Relaxed point defects in GeHf2SnPt2 (P-4m2)

Each is one defect in a periodic cell, named by the atoms that it adds and removes. Nearby atoms may have rearranged, and its site needn't be the most stable one. Unless it was free, the lattice is the bulk crystal's, which may come from another functional.

One Hf vacancy (Ge8Hf15Pt16Sn8, charge -2, atomic moments summing to 1.4 μB), relaxed in r2SCAN+rVV10:
47
Lattice="0 8.7986 -6.2292 8.7986 0 -6.2292 -8.7986 0 -6.2292" pbc="T T T"
Ge 0.002 8.786 -18.655
Hf 0.004 4.421 -15.572
Sn -2.108 6.685 -15.572
Sn 2.088 6.704 -15.578
Hf -4.378 8.795 -15.582
Hf 4.381 8.796 -15.56
Pt -2.208 4.408 -13.983
Pt 2.211 4.411 -13.98
Pt -6.593 8.796 -13.978
Pt 6.599 8.798 -13.981
Pt 2.311 8.787 -13.861
Ge -0.005 4.419 -12.487
Hf -6.588 6.599 -12.46
Hf -2.193 6.586 -12.456
Hf 2.208 6.589 -12.451
Hf 6.586 6.605 -12.462
Ge -0.011 8.796 -12.529
Ge 4.431 8.789 -12.431
Pt -0.013 2.287 -11.047
Pt -4.41 6.591 -10.936
Pt 0.004 6.587 -10.946
Pt 4.414 6.582 -10.932
Hf -0.002 4.373 -9.354
Hf 0.003 8.796 -9.353
Sn -2.1 2.102 -9.342
Sn 2.072 2.072 -9.346
Sn -6.596 2.202 -9.344
Hf -4.401 4.401 -9.344
Hf 4.393 4.387 -9.344
Sn -2.197 6.595 -9.346
Sn 2.203 6.589 -9.341
Pt -2.21 4.386 -7.754
Pt -2.28 0.001 -7.66
Pt 2.198 4.377 -7.746
Ge 0.001 4.375 -6.251
Ge -4.422 0.001 -6.215
Hf -6.596 2.198 -6.234
Hf -2.2 2.206 -6.228
Hf 2.208 2.195 -6.223
Hf 6.586 2.192 -6.239
Ge -4.396 4.393 -6.226
Ge 4.398 4.4 -6.23
Pt 0.003 6.526 -4.803
Pt -4.417 2.194 -4.711
Pt 0.002 2.207 -4.718
Pt 4.414 2.211 -4.705
Sn -2.201 2.2 -3.12

One interstitial Hf atom (Ge8Hf17Pt16Sn8, charge +1, atomic moments summing to 0.8 μB), relaxed in r2SCAN+rVV10:
49
Lattice="0 8.7986 -6.2292 8.7986 0 -6.2292 -8.7986 0 -6.2292" pbc="T T T"
Sn 2.202 6.556 -15.537
Hf 4.494 8.795 -15.471
Pt -2.198 4.399 -13.966
Pt 2.194 4.453 -14.005
Pt -6.593 8.796 -13.986
Pt 6.66 8.794 -13.928
Hf -2.194 2.208 -12.451
Hf 2.196 2.344 -12.537
Ge -0.013 4.411 -12.455
Hf -2.201 6.585 -12.45
Hf 2.2 6.61 -12.45
Pt -4.404 6.586 -10.961
Pt 0.001 6.6 -10.954
Pt 4.401 6.598 -10.953
Pt 0.005 2.204 -10.948
Hf -4.389 4.398 -9.353
Hf -0.013 4.403 -9.352
Hf 4.414 4.403 -9.351
Sn 2.201 6.598 -9.357
Hf -0.098 0.003 -9.252
Sn -2.207 2.209 -9.343
Sn 2.205 2.243 -9.309
Sn -2.196 6.593 -9.345
Sn 6.593 6.594 -9.341
Pt 2.202 4.346 -7.775
Pt -2.251 0.001 -7.708
Pt 2.189 0.001 -7.729
Pt -2.199 4.399 -7.734
Ge -4.347 0.01 -6.271
Hf 2.196 6.451 -6.309
Ge -0.038 8.79 -6.268
Ge -0.008 0.001 -6.21
Ge 4.402 0 -6.216
Hf -2.198 2.214 -6.222
Hf 2.201 2.188 -6.218
Ge -4.386 4.416 -6.231
Ge -0.015 4.388 -6.226
Ge 4.417 4.383 -6.229
Hf -2.198 6.587 -6.221
Hf -6.571 0.001 -4.746
Pt -4.399 2.217 -4.727
Pt 0 2.2 -4.725
Pt 4.401 2.197 -4.724
Pt 0.005 6.59 -4.717
Hf 0.01 0 -3.126
Hf 4.392 0 -3.133
Sn -2.194 2.201 -3.113
Sn 2.201 2.201 -3.125
Hf -0.014 4.391 -3.118

One interstitial Hf atom (Ge8Hf17Pt16Sn8, charge -1, atomic moments summing to 0.9 μB), relaxed in r2SCAN+rVV10:
49
Lattice="0 8.7986 -6.2292 8.7986 0 -6.2292 -8.7986 0 -6.2292" pbc="T T T"
Sn -2.197 6.599 -15.57
Sn 2.199 6.565 -15.543
Hf 4.492 8.786 -15.467
Pt -2.199 4.397 -13.969
Pt 2.185 4.462 -14.001
Pt 6.666 8.793 -13.92
Hf -2.193 2.211 -12.452
Hf 2.203 2.338 -12.535
Ge -4.38 4.385 -12.451
Ge -0.016 4.415 -12.454
Ge 4.412 4.413 -12.453
Hf -2.2 6.588 -12.457
Hf 2.199 6.609 -12.448
Ge -0.002 8.797 -12.445
Ge 4.403 8.797 -12.439
Pt 0.007 2.222 -10.97
Pt -4.397 6.575 -10.964
Pt 0 6.604 -10.956
Pt 4.401 6.6 -10.954
Hf -0.008 4.401 -9.353
Sn 2.2 6.596 -9.356
Sn -2.193 2.211 -9.35
Sn 2.208 2.235 -9.317
Hf -4.392 4.394 -9.347
Hf 4.409 4.409 -9.344
Hf 8.785 4.396 -9.349
Sn -2.198 6.585 -9.345
Hf -0.097 0.006 -9.24
Pt -6.595 0 -7.786
Pt 2.207 4.337 -7.773
Pt -2.272 0 -7.689
Pt 2.202 0.003 -7.713
Pt -2.198 4.393 -7.727
Ge -4.383 0.016 -6.267
Hf 2.197 6.457 -6.305
Ge -0.013 8.787 -6.274
Hf -2.197 2.202 -6.228
Hf 2.2 2.194 -6.213
Ge -0.014 4.388 -6.224
Hf -2.205 6.584 -6.222
Hf -6.583 0.004 -4.754
Pt -4.383 2.23 -4.726
Pt -0.004 2.199 -4.729
Pt 4.405 2.191 -4.724
Pt -0.005 6.575 -4.729
Hf 0.001 0.001 -3.129
Hf 4.404 0 -3.122
Sn -2.196 2.201 -3.113
Sn 2.197 2.205 -3.126

One interstitial Sn atom (Ge8Hf16Pt16Sn9, charge -2), loosely relaxed in r2SCAN+rVV10:
49
Lattice="0 8.7986 -6.2292 8.7986 0 -6.2292 -8.7986 0 -6.2292" pbc="T T T"
Hf -0.082 8.661 -15.672
Pt -2.167 4.429 -14.022
Pt 2.2 4.377 -13.959
Pt -2.235 8.77 -14.019
Pt 2.174 8.67 -13.927
Ge -0.018 4.378 -12.503
Hf -6.6 6.628 -12.473
Hf -2.202 6.598 -12.527
Hf 2.197 6.569 -12.475
Ge -0.002 8.792 -12.498
Ge 4.397 8.764 -12.511
Hf 2.198 2.2 -12.383
Pt -0.108 2.201 -11.115
Pt -4.386 6.517 -11.036
Pt -0.016 6.672 -11.036
Pt 4.381 6.664 -11.015
Hf -0.106 4.547 -9.466
Hf -4.294 8.636 -9.469
Sn -2.234 2.196 -9.42
Hf -4.42 4.387 -9.367
Hf 4.472 4.535 -9.44
Sn -6.58 6.587 -9.357
Sn -2.197 6.595 -9.381
Sn 2.175 6.614 -9.359
Sn 6.598 6.599 -9.418
Sn -6.601 2.198 -9.297
Sn 0.842 2.225 -8.613
Sn 3.636 2.164 -8.557
Pt -2.249 4.41 -7.788
Pt -2.155 8.778 -7.788
Pt -6.604 0.021 -7.728
Pt 2.226 4.531 -7.697
Ge -4.385 0.023 -6.269
Hf -2.112 2.195 -6.332
Hf 6.494 2.2 -6.342
Ge -4.384 4.382 -6.259
Ge 0 4.428 -6.288
Ge 4.402 4.408 -6.268
Hf -2.201 6.594 -6.273
Hf 2.194 2.204 -6.148
Pt -4.304 2.197 -4.871
Pt 0.014 6.53 -4.787
Pt 0.02 2.208 -4.714
Pt 4.375 2.186 -4.71
Sn -2.159 2.199 -3.193
Hf 0.016 0.007 -3.137
Hf 4.376 0.001 -3.138
Hf 0.019 4.396 -3.14
Ge -0.018 0.017 -0.034

One interstitial Sn atom (Ge8Hf16Pt16Sn9, charge -1, atomic moments summing to 0.9 μB), loosely relaxed in r2SCAN+rVV10:
49
Lattice="0 8.7986 -6.2292 8.7986 0 -6.2292 -8.7986 0 -6.2292" pbc="T T T"
Hf -0.095 8.668 -15.709
Pt -2.172 4.429 -14.023
Pt 2.201 4.391 -13.96
Pt 2.183 8.704 -13.974
Pt -2.232 8.772 -14.019
Ge -0.014 4.381 -12.505
Hf -2.201 6.599 -12.522
Hf 2.193 6.589 -12.489
Ge -0.005 8.782 -12.495
Ge 4.395 8.767 -12.501
Hf 2.197 2.199 -12.386
Pt -0.097 2.197 -11.099
Pt -4.393 6.534 -11.026
Pt -0.011 6.657 -11.025
Pt 4.388 6.663 -11.021
Hf -0.1 4.527 -9.472
Hf 4.484 4.529 -9.482
Hf -4.305 8.658 -9.479
Sn -2.236 2.198 -9.415
Hf -4.417 4.388 -9.365
Sn -6.594 6.589 -9.37
Sn -2.2 6.595 -9.385
Sn 2.189 6.609 -9.371
Sn 6.596 6.6 -9.408
Sn -6.602 2.198 -9.282
Sn 0.853 2.204 -8.568
Sn 3.648 2.188 -8.486
Pt -2.239 4.413 -7.788
Pt -2.165 8.773 -7.791
Pt -6.605 0.007 -7.73
Pt 2.224 4.495 -7.744
Ge -4.391 0.02 -6.273
Hf -2.119 2.194 -6.325
Hf 6.497 2.202 -6.337
Ge -4.389 4.387 -6.273
Ge 0.005 4.423 -6.281
Ge 4.406 4.421 -6.26
Hf -2.2 6.594 -6.28
Hf 2.2 6.606 -6.259
Hf 2.192 2.202 -6.113
Pt -4.318 2.2 -4.849
Pt 0.006 6.531 -4.791
Pt 0.016 2.206 -4.71
Pt 4.377 2.189 -4.705
Sn -2.155 2.198 -3.188
Hf 0.013 0.005 -3.136
Hf 4.377 0.004 -3.134
Hf 0.017 4.393 -3.136
Ge -0.016 0.011 -0.047

One interstitial Ge atom (Ge9Hf16Pt16Sn8, charge -2), loosely relaxed in r2SCAN+rVV10:
49
Lattice="0 8.7986 -6.2292 8.7986 0 -6.2292 -8.7986 0 -6.2292" pbc="T T T"
Ge 1.015 8.643 -17.728
Hf -0.027 8.793 -15.407
Pt -6.439 8.756 -14.074
Pt 2.208 4.373 -13.951
Pt 6.405 8.766 -14.041
Pt -2.275 8.79 -13.932
Pt 2.192 8.768 -13.916
Ge -0.028 4.382 -12.456
Hf -2.227 6.572 -12.462
Hf 2.207 6.562 -12.457
Ge -4.416 8.773 -12.464
Ge -0.04 8.76 -12.46
Ge 4.386 8.789 -12.472
Pt -0.011 6.524 -10.992
Pt 4.414 6.582 -10.974
Pt -4.405 6.545 -10.941
Pt -0.044 2.359 -10.846
Hf -0.006 8.772 -9.52
Hf 4.38 4.391 -9.366
Sn -2.22 6.601 -9.352
Sn 2.197 6.583 -9.362
Hf -4.508 8.771 -9.402
Hf 4.419 8.78 -9.386
Sn -2.218 2.197 -9.331
Sn 2.176 2.185 -9.33
Hf -4.409 4.381 -9.331
Hf -0.019 4.42 -9.311
Sn -6.625 6.537 -9.32
Sn 6.6 6.58 -9.341
Pt 6.545 4.394 -7.755
Pt -2.218 4.415 -7.722
Pt 2.199 4.366 -7.75
Hf -6.619 2.186 -6.234
Hf -2.238 2.21 -6.239
Hf 2.184 2.185 -6.233
Hf 6.532 2.243 -6.231
Ge -4.394 4.405 -6.232
Ge -0.011 4.389 -6.22
Ge 4.388 4.387 -6.231
Hf 2.245 6.528 -6.237
Hf -2.166 6.634 -6.233
Pt -0.031 2.194 -4.778
Pt -4.427 2.209 -4.744
Pt 4.367 2.199 -4.72
Pt -0.034 6.411 -4.656
Sn -2.262 2.175 -3.145
Sn 2.186 2.177 -3.135
Hf -0.028 4.296 -3.068
Ge -0.157 1.003 -0.964

One interstitial Ge atom (Ge9Hf16Pt16Sn8, charge +1, atomic moments summing to 0.8 μB), loosely relaxed in r2SCAN+rVV10:
49
Lattice="0 8.7986 -6.2292 8.7986 0 -6.2292 -8.7986 0 -6.2292" pbc="T T T"
Sn -2.199 6.607 -15.572
Pt -2.198 4.399 -13.985
Pt 2.195 4.419 -13.963
Pt 6.552 8.798 -13.979
Pt -6.598 8.798 -13.935
Hf 2.174 2.306 -12.454
Ge -4.375 4.379 -12.451
Ge -0.019 4.42 -12.452
Ge 4.407 4.414 -12.456
Hf -2.162 6.576 -12.461
Hf 6.585 6.582 -12.454
Ge -4.247 8.773 -12.519
Hf 2.201 6.614 -12.441
Ge 4.397 8.795 -12.441
Ge -6.604 8.791 -11.17
Pt -0.045 2.249 -10.942
Pt -4.351 6.551 -10.943
Pt 0.012 6.612 -10.935
Pt 4.399 6.604 -10.939
Hf 4.408 4.393 -9.356
Hf 0.009 0.014 -9.337
Sn -6.602 2.202 -9.321
Sn -2.207 2.199 -9.335
Sn 2.191 2.253 -9.306
Hf -4.389 4.384 -9.338
Hf -0.008 4.413 -9.338
Sn -6.586 6.544 -9.304
Sn -2.19 6.601 -9.335
Sn 2.206 6.597 -9.322
Hf -4.411 8.787 -9.343
Hf 4.392 8.797 -9.339
Pt -2.153 0.001 -7.748
Pt 2.201 0 -7.72
Pt -2.198 4.399 -7.732
Pt 2.207 4.375 -7.736
Ge 8.648 0.031 -6.292
Ge 0.006 0.004 -6.211
Hf -2.183 2.216 -6.225
Hf 2.201 2.183 -6.212
Hf 6.563 2.224 -6.232
Ge -0.003 4.386 -6.227
Hf 2.231 6.485 -6.228
Pt -4.387 2.203 -4.726
Pt 0.004 2.194 -4.71
Pt 4.389 2.185 -4.706
Pt -0.007 6.597 -4.726
Hf 0.009 0 -3.113
Sn -2.196 2.192 -3.113
Hf -0.006 4.404 -3.126

One interstitial Ge atom (Ge9Hf16Pt16Sn8, charge -1, atomic moments summing to 0.8 μB), loosely relaxed in r2SCAN+rVV10:
49
Lattice="0 8.7986 -6.2292 8.7986 0 -6.2292 -8.7986 0 -6.2292" pbc="T T T"
Ge 1.058 8.659 -17.788
Hf -0.019 8.768 -15.433
Pt 2.205 4.384 -13.951
Pt -6.498 8.737 -14.022
Pt 6.433 8.777 -14.027
Pt -2.252 8.79 -13.943
Pt 2.192 8.772 -13.93
Ge -0.035 4.401 -12.455
Hf -2.221 6.577 -12.463
Hf 2.205 6.573 -12.453
Ge -4.398 8.767 -12.466
Ge -0.029 8.771 -12.461
Ge 4.38 8.783 -12.466
Pt -0.01 6.546 -10.981
Pt 4.405 6.591 -10.964
Pt -0.063 2.301 -10.898
Pt -4.398 6.544 -10.939
Hf -0.031 8.778 -9.495
Hf 4.378 4.39 -9.371
Sn 2.185 6.58 -9.351
Hf -4.49 8.772 -9.398
Hf 4.396 8.778 -9.36
Sn -2.221 2.185 -9.342
Sn 2.171 2.179 -9.348
Hf 8.771 4.313 -9.299
Hf -4.41 4.38 -9.325
Hf -0.021 4.396 -9.336
Sn -6.614 6.541 -9.317
Sn -2.216 6.596 -9.346
Sn 6.595 6.584 -9.348
Pt 2.19 4.35 -7.761
Pt 6.543 4.401 -7.757
Pt -2.21 4.406 -7.732
Hf -6.585 2.219 -6.233
Hf -2.226 2.207 -6.243
Hf 2.176 2.178 -6.233
Hf 6.473 2.253 -6.239
Ge -4.385 4.414 -6.231
Ge -0.018 4.382 -6.226
Ge 4.385 4.385 -6.231
Hf 2.253 6.469 -6.228
Hf -2.171 6.628 -6.233
Pt -0.027 2.193 -4.764
Pt -4.417 2.205 -4.744
Pt 4.351 2.192 -4.707
Pt -0.023 6.436 -4.669
Sn -2.258 2.186 -3.147
Sn 2.18 2.172 -3.116
Ge -0.14 1.055 -0.909

Hf in place of one Pt atom (Ge8Hf17Pt15Sn8, charge -4), loosely relaxed in r2SCAN+rVV10:
48
Lattice="0 8.7986 -6.2292 8.7986 0 -6.2292 -8.7986 0 -6.2292" pbc="T T T"
Hf -0.022 8.774 -15.591
Hf 0.007 4.389 -15.543
Pt -2.23 4.406 -13.971
Pt -6.543 8.765 -14.013
Pt 2.203 8.796 -13.955
Pt -2.226 8.788 -13.943
Ge 4.412 4.409 -12.451
Ge 0.036 4.497 -12.477
Hf -2.187 6.597 -12.458
Hf 2.195 6.596 -12.47
Ge -4.39 8.78 -12.451
Ge 4.36 8.761 -12.467
Ge 0.007 0.057 -12.419
Ge -4.394 4.395 -12.449
Hf -0.024 2.308 -11.126
Pt -4.402 6.587 -10.968
Pt 4.412 6.591 -10.96
Pt 0.007 6.696 -10.948
Hf 4.365 0.009 -9.362
Sn -2.122 2.212 -9.379
Sn 2.11 2.195 -9.398
Hf -4.37 4.367 -9.358
Sn -6.597 6.617 -9.366
Sn -2.211 6.575 -9.364
Sn 2.224 6.587 -9.356
Hf -4.373 0.008 -9.349
Sn 6.613 2.196 -9.324
Hf 4.386 4.37 -9.339
Hf -0.003 4.478 -9.286
Sn 6.596 6.586 -9.34
Pt -6.531 4.44 -7.8
Pt -2.263 8.738 -7.794
Pt -2.226 4.406 -7.696
Pt 2.24 4.4 -7.702
Hf -6.489 2.184 -6.293
Hf 2.175 2.194 -6.251
Ge -0.005 0.024 -6.233
Hf 6.498 2.079 -6.212
Hf -2.198 2.194 -6.239
Ge 0.003 4.379 -6.218
Hf -2.179 6.606 -6.232
Hf 2.178 6.612 -6.237
Pt -4.351 2.194 -4.694
Pt -0.008 2.194 -4.716
Pt 4.33 2.181 -4.716
Pt -0.005 6.523 -4.726
Hf -0.002 0.001 -3.059
Sn 2.182 2.197 -3.121

Hf in place of one Pt atom (Ge8Hf17Pt15Sn8, charge +1, atomic moments summing to 2.1 μB), relaxed in r2SCAN+rVV10:
48
Lattice="0 8.7986 -6.2292 8.7986 0 -6.2292 -8.7986 0 -6.2292" pbc="T T T"
Hf 0.091 4.413 -15.489
Sn -2.097 6.616 -15.52
Sn 2.274 6.605 -15.518
Pt -2.13 4.394 -13.914
Pt 2.295 4.4 -13.902
Ge 0.116 4.422 -12.378
Ge -4.327 4.533 -12.36
Hf -6.535 6.595 -12.417
Hf -2.08 6.61 -12.419
Hf 2.268 6.6 -12.416
Ge 4.478 8.67 -12.361
Ge -8.671 8.775 -12.372
Ge 0.072 8.79 -12.431
Hf 2.026 2.208 -12.304
Hf -1.535 2.184 -12.18
Pt -4.352 2.201 -10.915
Pt -8.711 6.57 -10.892
Pt -4.308 6.581 -10.909
Pt 0.092 6.621 -10.895
Pt 4.486 6.614 -10.915
Hf 0.06 0.138 -9.454
Hf 0.074 4.251 -9.452
Sn 2.187 2.196 -9.359
Hf 4.468 4.473 -9.373
Hf -4.314 8.728 -9.37
Hf -4.304 0.026 -9.263
Sn -2.066 2.198 -9.339
Hf -4.302 4.368 -9.259
Sn -2.09 6.577 -9.293
Sn 2.271 6.596 -9.284
Hf 0.086 8.788 -9.26
Sn -6.512 2.199 -9.247
Pt -6.502 0.003 -7.673
Pt -2.104 0.001 -7.69
Pt 2.303 0.026 -7.692
Pt 6.68 -0.001 -7.681
Pt -2.1 4.395 -7.695
Pt 2.298 4.373 -7.686
Hf 4.674 2.207 -7.41
Ge -4.327 0.013 -6.19
Hf -2.135 2.199 -6.206
Ge -4.326 4.383 -6.188
Ge 0.071 4.412 -6.196
Hf -2.086 6.589 -6.192
Hf 2.099 2.205 -6.13
Pt -4.34 2.197 -4.666
Pt 0.046 2.198 -4.64
Sn -2.069 2.198 -3.113

Hf in place of one Pt atom (Ge8Hf17Pt15Sn8, charge +5, atomic moments summing to 0.7 μB), relaxed in r2SCAN+rVV10:
48
Lattice="0 8.7986 -6.2292 8.7986 0 -6.2292 -8.7986 0 -6.2292" pbc="T T T"
Hf -0.002 8.77 -15.618
Hf -0.012 4.382 -15.516
Sn -2.21 6.598 -15.541
Sn 2.194 6.585 -15.532
Pt -2.145 4.424 -13.836
Pt 2.109 4.416 -13.826
Pt -6.677 8.778 -13.829
Pt 6.673 8.782 -13.831
Ge -4.473 4.466 -12.384
Ge 4.47 4.496 -12.387
Ge -0.018 4.799 -12.447
Hf -2.221 6.699 -12.413
Hf 2.199 6.709 -12.417
Ge -4.323 8.714 -12.377
Ge 4.321 8.725 -12.391
Hf 0.059 2.194 -12.149
Pt -4.402 6.594 -10.88
Pt 4.394 6.607 -10.885
Pt -0.01 6.733 -10.897
Pt -4.562 2.208 -10.79
Sn -2.07 2.198 -9.61
Sn 2.06 2.195 -9.642
Hf 0.004 4.425 -9.395
Hf -4.438 0.023 -9.254
Hf 4.432 0.009 -9.253
Hf -4.439 4.389 -9.258
Hf 4.431 4.377 -9.253
Sn -2.2 6.609 -9.304
Sn 2.202 6.602 -9.311
Pt -2.18 0.036 -7.778
Pt 2.172 0.036 -7.793
Pt -2.176 4.361 -7.792
Pt 2.174 4.363 -7.786
Hf -5.873 2.202 -6.487
Hf 5.977 2.196 -6.405
Ge -0.004 0.064 -6.254
Hf -2.166 2.207 -6.254
Hf 2.163 2.194 -6.266
Ge -0.004 4.334 -6.254
Hf -2.209 6.492 -6.186
Hf 2.217 6.491 -6.184
Ge -0.001 8.379 -6.237
Pt -0.004 2.2 -4.746
Pt 0.003 6.463 -4.669
Pt -4.238 2.189 -4.55
Hf -0.001 0.019 -3.067
Sn 2.074 2.2 -3.065
Sn -2.085 2.203 -3.047

Hf in place of one Pt atom (Ge8Hf17Pt15Sn8, charge -3, atomic moments summing to 0.9 μB), loosely relaxed in r2SCAN+rVV10:
48
Lattice="0 8.7986 -6.2292 8.7986 0 -6.2292 -8.7986 0 -6.2292" pbc="T T T"
Hf 0.002 4.399 -15.562
Pt -6.573 8.762 -13.996
Pt -2.224 8.784 -13.948
Pt 2.213 8.788 -13.95
Ge 4.407 4.41 -12.454
Ge 0.012 4.489 -12.527
Hf -2.192 6.588 -12.467
Hf 2.195 6.591 -12.47
Ge -4.389 8.779 -12.453
Ge 4.378 8.77 -12.462
Ge -0.007 0.018 -12.424
Ge -4.393 4.401 -12.448
Hf 0.001 2.313 -11.058
Pt -4.396 6.592 -10.957
Pt 4.396 6.591 -10.959
Pt 0.001 6.653 -10.957
Hf -0.011 0.021 -9.352
Hf 4.384 0.008 -9.354
Sn -2.175 2.193 -9.374
Sn 2.177 2.195 -9.37
Hf -4.377 4.372 -9.356
Sn -6.599 6.62 -9.363
Sn -2.198 6.571 -9.36
Sn 2.203 6.584 -9.356
Sn 6.593 6.604 -9.357
Hf -4.392 0.001 -9.347
Hf 0.008 4.409 -9.258
Hf 4.382 4.378 -9.348
Hf -0.004 8.788 -9.311
Pt -6.548 4.438 -7.8
Pt 6.56 4.42 -7.778
Pt -2.24 8.748 -7.784
Pt -2.231 4.4 -7.697
Pt 2.242 4.409 -7.693
Hf -6.493 2.194 -6.264
Hf 6.491 2.158 -6.26
Ge 0.002 0.006 -6.229
Hf -2.189 2.187 -6.244
Hf 2.187 2.194 -6.245
Ge 0.002 4.392 -6.203
Hf -2.196 6.601 -6.233
Hf 2.19 6.608 -6.23
Pt -4.34 2.192 -4.714
Pt -0.001 2.188 -4.723
Pt 4.338 2.18 -4.715
Pt -0.005 6.56 -4.727
Sn -2.181 2.194 -3.112
Sn 2.181 2.194 -3.114

Hf in place of one Sn atom (Ge8Hf17Pt16Sn7, charge -2), relaxed in r2SCAN+rVV10:
48
Lattice="0 8.7986 -6.2292 8.7986 0 -6.2292 -8.7986 0 -6.2292" pbc="T T T"
Sn 2.197 6.609 -15.563
Pt -2.216 4.397 -13.966
Pt 2.191 4.41 -13.969
Pt -6.594 8.788 -13.969
Pt 6.621 8.797 -13.955
Ge -0.003 0.023 -12.453
Ge -0.021 4.416 -12.478
Hf -2.202 6.599 -12.474
Ge -4.382 8.784 -12.476
Ge 0.022 8.797 -12.465
Hf -6.608 6.616 -12.449
Hf 2.205 6.579 -12.448
Hf 6.598 6.599 -12.447
Ge 4.413 8.78 -12.44
Pt 0.02 2.276 -10.964
Pt -4.399 6.576 -10.965
Pt -0.004 6.622 -10.965
Pt 4.396 6.584 -10.956
Sn -2.191 2.198 -9.356
Hf 0.056 0.057 -9.345
Hf 2.198 2.197 -9.346
Hf 4.34 4.343 -9.346
Hf -4.409 4.392 -9.346
Hf -0.04 4.437 -9.346
Hf 8.788 4.408 -9.346
Sn -2.201 6.6 -9.344
Sn 2.201 6.589 -9.333
Sn 6.599 6.601 -9.345
Hf -4.365 8.762 -9.344
Hf 4.406 8.79 -9.345
Pt -2.188 0.004 -7.734
Pt 2.272 0.019 -7.726
Pt -2.226 4.401 -7.725
Pt 2.122 4.379 -7.728
Hf -6.601 2.2 -6.231
Hf -2.183 2.192 -6.242
Hf 2.198 2.199 -6.23
Hf 6.577 2.207 -6.244
Ge -4.398 4.378 -6.223
Ge -0.015 4.419 -6.213
Ge 4.374 4.403 -6.237
Pt -4.422 2.125 -4.731
Pt -0.012 2.207 -4.722
Pt 4.408 2.193 -4.722
Pt 0.002 6.613 -4.727
Hf 0.005 0.007 -3.116
Sn -2.21 2.202 -3.128
Sn 2.199 2.201 -3.116

Hf in place of one Sn atom (Ge8Hf17Pt16Sn7, charge -3, atomic moments summing to 0.9 μB), loosely relaxed in r2SCAN+rVV10:
48
Lattice="0 8.7986 -6.2292 8.7986 0 -6.2292 -8.7986 0 -6.2292" pbc="T T T"
Sn -2.212 6.6 -15.564
Sn 2.191 6.595 -15.556
Pt -2.218 4.396 -13.955
Pt 2.178 4.4 -13.953
Pt 6.596 8.795 -13.95
Pt 2.202 8.776 -13.937
Ge -0.034 4.392 -12.451
Ge 4.398 4.393 -12.451
Hf -2.213 6.599 -12.455
Hf 2.187 2.2 -12.42
Ge -4.421 4.411 -12.445
Hf -6.612 6.634 -12.431
Hf 2.186 6.563 -12.431
Hf 6.586 6.599 -12.446
Ge -0.003 8.79 -12.444
Ge 4.379 8.779 -12.447
Pt -0.037 2.214 -10.964
Pt -4.409 6.589 -10.952
Pt -0.017 6.609 -10.951
Pt 4.382 6.595 -10.945
Hf 0.006 0.019 -9.336
Hf 4.372 0.014 -9.336
Sn -6.611 2.201 -9.335
Sn -2.217 2.204 -9.344
Hf 2.186 2.2 -9.336
Sn 6.593 2.198 -9.344
Hf -4.415 4.397 -9.336
Hf 0.002 4.385 -9.336
Hf 4.367 4.382 -9.335
Hf 8.784 4.402 -9.336
Sn -2.211 6.6 -9.335
Sn 2.184 6.605 -9.327
Hf 4.388 8.797 -9.336
Pt -6.604 0 -7.724
Pt -2.208 0.005 -7.725
Pt -2.223 4.404 -7.721
Pt 2.172 4.424 -7.707
Ge -4.391 0.01 -6.222
Ge 8.776 0.009 -6.223
Hf -2.177 2.201 -6.241
Hf 2.186 2.2 -6.25
Hf 6.549 2.2 -6.241
Ge -0.004 4.421 -6.217
Pt -4.389 2.185 -4.732
Pt -0.013 2.208 -4.718
Pt 4.386 2.191 -4.718
Pt -0.009 6.603 -4.716
Hf -0.01 0.003 -3.107

Pt in place of one Hf atom (Ge8Hf15Pt17Sn8, charge -2), relaxed in r2SCAN+rVV10:
48
Lattice="0 8.7986 -6.2292 8.7986 0 -6.2292 -8.7986 0 -6.2292" pbc="T T T"
Sn 2.099 6.72 -15.572
Hf 4.377 8.795 -15.572
Sn -2.227 6.602 -15.524
Pt -2.195 4.384 -13.955
Pt 2.207 4.422 -13.985
Pt 2.313 8.796 -13.865
Ge -4.396 4.402 -12.46
Ge 0.002 4.448 -12.482
Hf 2.191 6.602 -12.462
Hf 2.213 2.249 -12.45
Hf -2.184 6.596 -12.442
Hf 6.576 6.638 -12.449
Ge -4.407 8.796 -12.44
Pt 0.019 2.382 -11.028
Pt -4.408 6.593 -10.949
Pt 0.002 6.616 -10.939
Pt 4.389 6.569 -10.94
Pt -1.071 0.004 -10.278
Hf 0.015 4.405 -9.351
Sn 2.107 2.079 -9.343
Sn -6.599 2.202 -9.336
Sn -2.223 2.195 -9.292
Hf -8.785 4.394 -9.348
Hf -4.42 4.425 -9.35
Hf 4.388 4.37 -9.346
Sn -2.203 6.601 -9.346
Sn 2.202 6.6 -9.332
Pt 6.583 0.004 -7.775
Pt 2.208 4.377 -7.755
Pt -6.56 0.005 -7.726
Pt -2.287 0.001 -7.675
Pt -2.203 4.418 -7.73
Ge 0.009 0 -6.309
Ge -0.001 4.351 -6.257
Ge 0.013 8.787 -6.29
Ge 4.415 0.002 -6.219
Hf -2.183 2.203 -6.215
Hf 2.189 2.195 -6.234
Hf 6.584 2.168 -6.216
Ge -4.393 4.398 -6.235
Hf 2.215 6.558 -6.219
Pt 0.011 6.42 -4.804
Pt -4.408 2.199 -4.721
Pt 0.001 2.185 -4.71
Pt 4.387 2.234 -4.715
Hf 4.414 0.004 -3.158
Hf 0.002 0.002 -3.122
Sn -2.203 2.2 -3.116
